Relaxed structures: I41/amd WB(001) on Pn-3m SiC2N4(100)

5 cells of WB(001) on 1 of SiC2N4(100), with [120] along [010]; the film is strained by −4.9% and −4.9% in the plane and +5.3% along its normal. The learned potential PET-MAD placed the film on the substrate, for up to three pairs of terminations. DFT then relaxed up to 6 Å on each side of the interface, with the rest of the substrate held and the rest of the film rigid, and the same atoms of each slab alone.

The interface (30 B, 12 C, 24 N, 6 Si and 30 W atoms), relaxed in r2SCAN+rVV10:
102
Lattice="6.6394 0 0 0 6.6394 0 0 0 46.08" pbc="T T F"
N 6.245 0.364 7.048
C 5.954 1.145 7.869
N 5.714 2.079 8.749
Si 4.479 2.368 9.715
N 3.153 1.408 9.954
C 2.099 1.256 10.541
N 4.383 3.797 10.581
C 5.116 4.765 10.725
N 5.746 5.757 10.906
N 1.054 1.085 11.092
Si 0.052 0.044 11.977
N 5.674 0.966 12.907
N 0.966 5.674 12.907
C 4.98 1.66 13.601
C 1.66 4.98 13.601
N 4.286 2.354 14.295
N 2.354 4.286 14.295
Si 3.32 3.32 15.261
N 2.354 2.354 16.227
N 4.286 4.286 16.227
C 1.66 1.66 16.921
C 4.98 4.98 16.921
N 0.966 0.966 17.615
N 5.674 5.674 17.615
Si 0 0 18.581
N 5.674 0.966 19.547
N 0.966 5.674 19.547
C 4.98 1.66 20.241
C 1.66 4.98 20.241
N 4.286 2.354 20.935
N 2.354 4.286 20.935
Si 3.17 3.166 21.881
N 2.071 2.058 22.504
N 3.974 3.97 23.128
C 1.216 1.592 23.213
C 4.514 4.943 23.597
N 0.318 1.137 23.881
N 5.002 5.913 24.129
N 0.971 5.144 24.334
C 1.553 4.286 24.924
Si 6.469 6.458 24.855
N 2.12 3.357 25.547
B 3.018 3.462 26.728
B 1.748 0.816 27.103
B 5.69 2.175 27.072
B 4.332 6.127 27.143
B 0.361 4.796 27.255
W 6.359 0.153 27.388
W 1.054 2.823 27.608
W 4.995 4.136 27.645
W 3.719 1.481 27.67
W 2.362 5.488 27.716
W 1.682 0.825 29.501
W 5.694 2.139 29.499
W 3.025 3.475 29.476
W 0.372 4.822 29.542
W 4.378 6.138 29.521
B 3.683 1.484 30.242
B 6.351 0.163 30.307
B 1.029 2.824 30.264
B 5.024 4.133 30.253
B 2.374 5.475 30.258
B 3.028 0.161 31.288
B 0.375 1.491 31.308
B 4.356 2.815 31.275
B 1.703 4.144 31.296
B 5.683 5.466 31.327
W 5.011 0.832 32.068
W 2.369 2.151 32.062
W 6.344 3.475 32.077
W 3.69 4.803 32.067
W 1.045 6.133 32.081
W 3.029 0.161 33.996
W 0.373 1.489 33.996
W 4.357 2.816 33.996
W 1.701 4.144 33.996
W 5.685 5.472 33.996
B 5.021 0.823 34.755
B 2.365 2.151 34.755
B 6.349 3.479 34.755
B 3.693 4.807 34.755
B 1.037 6.135 34.755
B 6.349 0.159 35.804
B 3.693 1.487 35.804
B 1.038 2.815 35.804
B 5.021 4.142 35.804
B 2.365 5.47 35.804
W 1.702 0.824 36.535
W 5.686 2.152 36.535
W 3.03 3.48 36.535
W 0.374 4.808 36.535
W 4.358 6.135 36.535
W 6.352 0.158 38.456
W 3.696 1.486 38.456
W 1.041 2.814 38.456
W 5.024 4.142 38.456
W 2.369 5.47 38.456
B 1.704 0.822 38.971
B 5.687 2.15 38.971
B 3.032 3.478 38.971
B 0.376 4.806 38.971
B 4.359 6.134 38.971

The strained slab of I41/amd WB(001) alone (30 B and 30 W atoms), relaxed in r2SCAN+rVV10:
60
Lattice="6.6394 0 0 0 6.6394 0 0 0 25.6" pbc="T T F"
B 1.969 0.917 6.873
B 5.952 2.244 6.873
B 3.296 3.572 6.873
B 0.641 4.9 6.873
B 4.624 6.228 6.873
W 6.616 0.253 7.393
W 3.96 1.581 7.393
W 1.305 2.908 7.393
W 5.288 4.236 7.393
W 2.633 5.564 7.393
W 1.969 0.917 9.262
W 5.952 2.244 9.262
W 3.296 3.572 9.262
W 0.641 4.9 9.262
W 4.624 6.228 9.262
B 6.616 0.253 10.015
B 3.96 1.58 10.015
B 1.305 2.908 10.015
B 5.288 4.236 10.015
B 2.633 5.564 10.015
B 3.296 0.253 11.05
B 0.641 1.581 11.05
B 4.624 2.908 11.05
B 1.969 4.236 11.05
B 5.952 5.564 11.05
W 5.288 0.917 11.816
W 2.633 2.244 11.816
W 6.616 3.572 11.816
W 3.96 4.9 11.816
W 1.305 6.228 11.816
W 3.296 0.253 13.733
W 0.64 1.581 13.733
W 4.624 2.909 13.733
W 1.968 4.237 13.733
W 5.952 5.564 13.733
B 5.288 0.916 14.492
B 2.632 2.244 14.492
B 6.616 3.571 14.492
B 3.96 4.899 14.492
B 1.304 6.227 14.492
B 6.616 0.251 15.541
B 3.96 1.579 15.541
B 1.305 2.907 15.541
B 5.288 4.235 15.541
B 2.633 5.563 15.541
W 1.969 0.916 16.272
W 5.953 2.244 16.272
W 3.297 3.572 16.272
W 0.641 4.9 16.272
W 4.625 6.228 16.272
W 6.619 0.251 18.193
W 3.964 1.578 18.193
W 1.308 2.906 18.193
W 5.292 4.234 18.193
W 2.636 5.562 18.193
B 1.971 0.915 18.708
B 5.954 2.243 18.708
B 3.299 3.571 18.708
B 0.643 4.898 18.708
B 4.626 6.226 18.708
